Relaxed crystal structures

Ca4InO (Cmcm), relaxed in rev-vdW-DF2:
{"group": "Cmcm", "cell": {"a": 5.084, "b": 17.412, "c": 6.81}, "sites": [["Ca", "4a", 0, 0, 0], ["Ca", "4c", 0, 0.412, 0.25], ["Ca", "8f", 0, 0.1866, -0.0036], ["In", "4c", 0, 0.6108, 0.25], ["O", "4c", 0, 0.9069, 0.25]]}

Y3Ru2In (Cmcm), relaxed in rev-vdW-DF2:
{"group": "Cmcm", "cell": {"a": 4.918, "b": 14.958, "c": 6.98}, "sites": [["Y", "4a", 0, 0, 0], ["Y", "8f", 0, 0.343, 0.0108], ["In", "4c", 0, 0.1721, 0.25], ["Ru", "4c", 0, 0.503, 0.25], ["Ru", "4c", 0, 0.8302, 0.25]]}

Lu3Ru2In (Cmcm), relaxed in rev-vdW-DF2:
{"group": "Cmcm", "cell": {"a": 4.813, "b": 14.668, "c": 6.82}, "sites": [["Lu", "4a", 0, 0, 0], ["Lu", "8f", 0, 0.3444, 0.0115], ["In", "4c", 0, 0.173, 0.25], ["Ru", "4c", 0, 0.5027, 0.25], ["Ru", "4c", 0, 0.8309, 0.25]]}

Sm3Ru2In (Cmcm), relaxed in rev-vdW-DF2:
{"group": "Cmcm", "cell": {"a": 5.002, "b": 15.252, "c": 7.095}, "sites": [["Sm", "4a", 0, 0, 0], ["Sm", "8f", 0, 0.3434, 0.0113], ["In", "4c", 0, 0.173, 0.25], ["Ru", "4c", 0, 0.5036, 0.25], ["Ru", "4c", 0, 0.8289, 0.25]]}
